Relaxed structures from a DFT study of cyclo[CH(SiI2)CHCHCHCH] adsorbed on Si-terminated TaSi2(10-12)

They can include metastable forms and reference structures, such as a clean host or a free molecule. Learned potentials proposed many of the starting structures, and made any amorphous part.

A slab (C5H5I2Si61Ta27), relaxed in rev-vdW-DF2 with the first 45 atoms held:
100
Lattice="14.3049 0 0 -4.6427 10.6756 0 0 0 25" pbc="T T F"
Si 10.787 1.638 6
Si 6.519 2.264 6.038
Si -0.298 5.197 6
Si 9.74 5.822 6.038
Si 2.923 8.755 6
Si -1.344 9.381 6.038
Si 13.721 0.529 6.488
Si 2.636 4.087 6.488
Si 5.857 7.646 6.488
Ta 8.317 0.564 6.88
Si 4.068 1.101 6.86
Ta 11.538 4.123 6.88
Si 7.289 4.66 6.86
Ta 0.454 7.681 6.88
Si 10.509 8.218 6.86
Ta 0.257 3.004 7.31
Ta 3.478 6.563 7.31
Ta 6.698 10.121 7.31
Ta 1.67 0.107 7.74
Ta 4.891 3.665 7.74
Ta 8.112 7.224 7.74
Si 9.069 3.049 7.759
Si -2.015 6.607 7.759
Si 1.205 10.166 7.759
Si 12.182 1.921 8.132
Si 1.098 5.48 8.132
Si 4.319 9.038 8.132
Si 6.761 2.045 8.581
Si 2.493 2.671 8.62
Si 9.981 5.604 8.581
Si 5.714 6.229 8.62
Si -1.103 9.162 8.581
Si 8.935 9.788 8.62
Si 9.695 0.936 9.069
Si -1.389 4.494 9.069
Si 1.831 8.053 9.069
Si 0.042 1.508 9.442
Si 3.263 5.067 9.442
Si 6.483 8.625 9.442
Ta 4.291 0.971 9.461
Ta 7.512 4.53 9.461
Ta 10.733 8.088 9.461
Ta 10.536 3.411 9.891
Ta -0.548 6.97 9.891
Ta 2.672 10.528 9.891
Ta 11.955 0.517 10.296
Si 5.042 3.442 10.305
Ta 0.868 4.07 10.295
Si 8.275 7.001 10.323
Ta 4.082 7.632 10.302
Si -2.805 10.568 10.336
Si 8.178 2.324 10.683
Si 11.393 5.89 10.694
Si 0.312 9.425 10.721
Si 2.707 2.437 11.246
Si 12.759 3.094 11.166
Si 5.915 6.003 11.212
Si 1.698 6.637 11.156
Si 4.912 10.207 11.17
Si 9.126 9.555 11.298
Si 5.669 1.365 11.673
Si 8.858 4.914 11.722
Si -2.22 8.458 11.823
Ta 0.268 1.457 11.979
Ta 3.516 4.949 12.013
Ta 6.706 8.524 12.016
Si 10.388 1.926 12.204
Si -0.671 5.474 12.222
Si 2.564 9.02 12.211
Ta 6.545 3.779 12.377
Ta 9.731 7.3 12.442
Ta 3.361 0.214 12.492
Ta 7.931 0.935 12.839
Ta 11.133 4.465 12.805
Si 12.18 0.281 12.928
Si 1.11 3.78 12.947
Si 4.365 7.38 12.944
Ta 0.12 8.035 12.89
Si 4.171 2.69 13.218
Si 7.258 6.208 13.218
Si -3.707 9.999 13.231
Si 1.714 6.113 13.525
Si 12.758 2.643 13.578
Si 8.885 3.32 13.63
Si 4.886 9.756 13.576
Si 1.088 10.494 13.572
Si -2.219 6.831 13.674
H 8.174 8.345 14.914
C 9.258 8.293 14.979
C 10.136 9.504 15.045
Si -1.483 10.154 15.021
C 9.987 7.155 15.207
H 9.573 6.155 15.332
C -2.858 7.478 15.407
H 9.688 10.371 15.555
C -2.866 8.997 15.703
I 0.486 8.546 15.871
H -2.371 6.89 16.199
I 3.047 1.362 16.716
H -2.911 9.142 16.798

A slab (C5H5I2Si61Ta27), relaxed in rev-vdW-DF2 with the first 45 atoms held:
100
Lattice="14.3049 0 0 -4.6427 10.6756 0 0 0 25" pbc="T T F"
Si 10.787 1.638 6
Si 6.519 2.264 6.038
Si -0.298 5.197 6
Si 9.74 5.822 6.038
Si 2.923 8.755 6
Si -1.344 9.381 6.038
Si 13.721 0.529 6.488
Si 2.636 4.087 6.488
Si 5.857 7.646 6.488
Ta 8.317 0.564 6.88
Si 4.068 1.101 6.86
Ta 11.538 4.123 6.88
Si 7.289 4.66 6.86
Ta 0.454 7.681 6.88
Si 10.509 8.218 6.86
Ta 0.257 3.004 7.31
Ta 3.478 6.563 7.31
Ta 6.698 10.121 7.31
Ta 1.67 0.107 7.74
Ta 4.891 3.665 7.74
Ta 8.112 7.224 7.74
Si 9.069 3.049 7.759
Si -2.015 6.607 7.759
Si 1.205 10.166 7.759
Si 12.182 1.921 8.132
Si 1.098 5.48 8.132
Si 4.319 9.038 8.132
Si 6.761 2.045 8.581
Si 2.493 2.671 8.62
Si 9.981 5.604 8.581
Si 5.714 6.229 8.62
Si -1.103 9.162 8.581
Si 8.935 9.788 8.62
Si 9.695 0.936 9.069
Si -1.389 4.494 9.069
Si 1.831 8.053 9.069
Si 0.042 1.508 9.442
Si 3.263 5.067 9.442
Si 6.483 8.625 9.442
Ta 4.291 0.971 9.461
Ta 7.512 4.53 9.461
Ta 10.733 8.088 9.461
Ta 10.536 3.411 9.891
Ta -0.548 6.97 9.891
Ta 2.672 10.528 9.891
Ta 11.947 0.512 10.291
Si 5.038 3.448 10.302
Ta 0.868 4.074 10.303
Si 8.238 6.996 10.291
Ta 4.076 7.633 10.298
Si -2.797 10.564 10.318
Si 8.184 2.327 10.694
Si 11.41 5.864 10.703
Si 0.314 9.443 10.701
Si 12.781 3.061 11.147
Si 5.914 6.019 11.214
Si 1.688 6.634 11.17
Si 9.125 9.571 11.212
Si 4.916 10.183 11.16
Si 2.708 2.458 11.254
Si 5.654 1.387 11.705
Si 8.867 4.928 11.703
Si -2.232 8.481 11.784
Ta 0.292 1.39 12.018
Ta 3.503 4.963 12.028
Ta 6.721 8.519 12
Si 10.426 1.878 12.215
Si -0.69 5.499 12.232
Si 2.547 9.017 12.177
Ta 3.349 0.243 12.391
Ta 6.51 3.812 12.386
Ta 9.706 7.343 12.368
Ta 7.921 0.871 12.807
Ta 11.139 4.414 12.832
Si 12.233 0.216 12.941
Si 1.122 3.82 12.95
Si 4.369 7.368 12.947
Ta 0.057 8.069 12.858
Si 4.13 2.67 13.252
Si 7.309 6.228 13.251
Si -3.776 9.836 13.328
Si 12.867 2.66 13.532
Si 8.788 3.2 13.506
Si 1.688 6.212 13.565
Si -2.343 6.736 13.622
Si 4.913 9.737 13.566
Si 1.092 10.456 13.571
Si 9.315 7.69 14.801
H 3.387 0.035 15.051
C -1.155 8.517 15.227
C -1.767 9.744 15.155
H -0.064 8.36 15.303
C -3.234 9.621 15.292
C -2.178 7.441 15.435
I 9.994 4.285 15.599
C -3.463 8.193 15.845
H -3.74 10.431 15.836
H -1.883 6.631 16.119
I 7.4 8.355 16.29
H 10.673 8.188 16.933

A slab (C5H5I2Si61Ta27), relaxed in rev-vdW-DF2 with the first 45 atoms held:
100
Lattice="14.3049 0 0 -4.6427 10.6756 0 0 0 25" pbc="T T F"
Si 10.787 1.638 6
Si 6.519 2.264 6.038
Si -0.298 5.197 6
Si 9.74 5.822 6.038
Si 2.923 8.755 6
Si -1.344 9.381 6.038
Si 13.721 0.529 6.488
Si 2.636 4.087 6.488
Si 5.857 7.646 6.488
Ta 8.317 0.564 6.88
Si 4.068 1.101 6.86
Ta 11.538 4.123 6.88
Si 7.289 4.66 6.86
Ta 0.454 7.681 6.88
Si 10.509 8.218 6.86
Ta 0.257 3.004 7.31
Ta 3.478 6.563 7.31
Ta 6.698 10.121 7.31
Ta 1.67 0.107 7.74
Ta 4.891 3.665 7.74
Ta 8.112 7.224 7.74
Si 9.069 3.049 7.759
Si -2.015 6.607 7.759
Si 1.205 10.166 7.759
Si 12.182 1.921 8.132
Si 1.098 5.48 8.132
Si 4.319 9.038 8.132
Si 6.761 2.045 8.581
Si 2.493 2.671 8.62
Si 9.981 5.604 8.581
Si 5.714 6.229 8.62
Si -1.103 9.162 8.581
Si 8.935 9.788 8.62
Si 9.695 0.936 9.069
Si -1.389 4.494 9.069
Si 1.831 8.053 9.069
Si 0.042 1.508 9.442
Si 3.263 5.067 9.442
Si 6.483 8.625 9.442
Ta 4.291 0.971 9.461
Ta 7.512 4.53 9.461
Ta 10.733 8.088 9.461
Ta 10.536 3.411 9.891
Ta -0.548 6.97 9.891
Ta 2.672 10.528 9.891
Ta 11.958 0.514 10.295
Si 5.063 3.452 10.313
Ta 0.869 4.07 10.28
Si 8.279 7.007 10.316
Ta 4.081 7.637 10.291
Si -2.8 10.562 10.329
Si 8.187 2.322 10.68
Si 11.392 5.886 10.685
Si 0.306 9.449 10.687
Si 1.694 6.63 11.132
Si 12.767 3.082 11.158
Si 5.916 6.006 11.216
Si 4.917 10.21 11.163
Si 2.667 2.45 11.268
Si 9.12 9.558 11.325
Si 5.682 1.336 11.71
Si 8.867 4.92 11.715
Si -2.245 8.461 11.8
Ta 0.269 1.442 11.986
Ta 3.49 4.995 12.002
Ta 6.701 8.517 12.019
Si 10.394 1.913 12.2
Si -0.679 5.471 12.202
Si 2.569 9.02 12.17
Ta 3.358 0.229 12.428
Ta 6.584 3.782 12.372
Ta 9.739 7.302 12.426
Ta 7.938 0.926 12.833
Ta 11.133 4.444 12.781
Ta 0.071 8.053 12.846
Si 12.178 0.285 12.934
Si 1.071 3.847 12.921
Si 4.352 7.398 12.934
Si 4.253 2.81 13.11
Si 7.276 6.219 13.219
Si -3.631 9.97 13.235
Si 1.75 6.246 13.541
Si 12.77 2.641 13.576
Si 8.902 3.318 13.622
Si 4.902 9.761 13.574
Si 1.151 10.396 13.6
Si -2.226 6.743 13.676
H 8.328 8.555 14.857
C 9.391 8.349 14.979
Si -0.879 8.929 14.993
C -3.878 9.434 15.075
I 3.249 1.552 15.189
C 9.939 7.115 15.199
H 9.389 6.178 15.285
C -2.889 7.23 15.458
H -4.21 10.313 15.649
C -2.655 8.733 15.723
H -2.491 6.559 16.233
H -2.623 8.957 16.802
I 0.529 9.167 17.075
